Relaxed crystal structures

Al2S3 (R-3m), relaxed in r2SCAN+rVV10:
{"group": "R-3m", "cell": {"a": 3.478, "c": 26.378}, "sites": [["Al", "6c", 0, 0, 0.3971], ["S", "3a", 0, 0, 0], ["S", "6c", 0, 0, 0.2276]]}

Ga2Se3 (R-3m), relaxed in r2SCAN+rVV10:
{"group": "R-3m", "cell": {"a": 3.709, "c": 27.36}, "sites": [["Ga", "6c", 0, 0, 0.3982], ["Se", "3a", 0, 0, 0], ["Se", "6c", 0, 0, 0.2234]]}

Tl2S3 (R-3m), relaxed in r2SCAN+rVV10:
{"group": "R-3m", "cell": {"a": 3.929, "c": 26.053}, "sites": [["Tl", "6c", 0, 0, 0.4021], ["S", "3a", 0, 0, 0], ["S", "6c", 0, 0, 0.2157]]}

Bi2Te3 (R-3m), relaxed in vdW-DF-cx:
{"group": "R-3m", "cell": {"a": 4.384, "c": 30.59}, "sites": [["Bi", "6c", 0, 0, 0.3997], ["Te", "3a", 0, 0, 0], ["Te", "6c", 0, 0, 0.2102]]}

Al2S3 (R-3m), relaxed in vdW-DF-cx:
{"group": "R-3m", "cell": {"a": 3.478, "c": 26.18}, "sites": [["Al", "6c", 0, 0, 0.3974], ["S", "3a", 0, 0, 0], ["S", "6c", 0, 0, 0.2261]]}

Y2S3 (R-3m), relaxed in r2SCAN+rVV10:
{"group": "R-3m", "cell": {"a": 4.003, "c": 27.372}, "sites": [["Y", "6c", 0, 0, 0.3986], ["S", "3a", 0, 0, 0], ["S", "6c", 0, 0, 0.2234]]}
